Relaxed structures from a DFT study of gaseous MoCpH(CO)3; name: tricarbonyl(cyclopentadienyl)hydridomolybdenum

They can include metastable forms and fragments. An ion may have rearranged or come apart. Learned potentials proposed many of the starting structures.

The cation of MoCpH(CO)3 (8 C, 6 H, 1 Mo and 3 O atoms, charge +1, doublet), relaxed in ωB97X-D3(BJ):
18
pbc="F F F"
Mo -0.193 0.4 -0.508
C 1.138 0.164 1.361
C 1.611 -0.764 0.388
C 0.559 -1.686 0.119
C -0.568 -1.331 0.919
C -0.206 -0.177 1.693
H 1.716 0.984 1.79
H 2.607 -0.779 -0.054
H 0.616 -2.531 -0.569
H -1.513 -1.873 0.97
H -0.826 0.318 2.441
H 1.07 0.713 -1.597
C -2.195 0.941 -0.347
O -3.284 1.216 -0.23
C -0.642 -0.486 -2.327
O -0.822 -1.009 -3.311
C 0.297 2.412 -0.407
O 0.635 3.487 -0.332

The anion of MoCpH(CO)3 (8 C, 6 H, 1 Mo and 3 O atoms, charge -1, doublet), relaxed in ωB97X-D3(BJ):
18
pbc="F F F"
Mo -0.757 0.309 -0.201
C 1.438 0.713 0.378
C 0.842 -0.073 1.416
C 0.475 -1.332 0.858
C 1.269 -1.53 -0.431
C 1.437 -0.062 -0.817
H 1.788 1.741 0.486
H 0.664 0.261 2.439
H 0.075 -2.158 1.45
H 2.251 -2.051 -0.261
H 1.912 0.264 -1.746
H 0.727 -2.121 -1.19
C -1.35 1.092 -1.906
O -1.669 1.562 -2.927
C -1.334 1.919 0.694
O -1.672 2.895 1.242
C -2.528 -0.473 0.144
O -3.566 -0.959 0.373
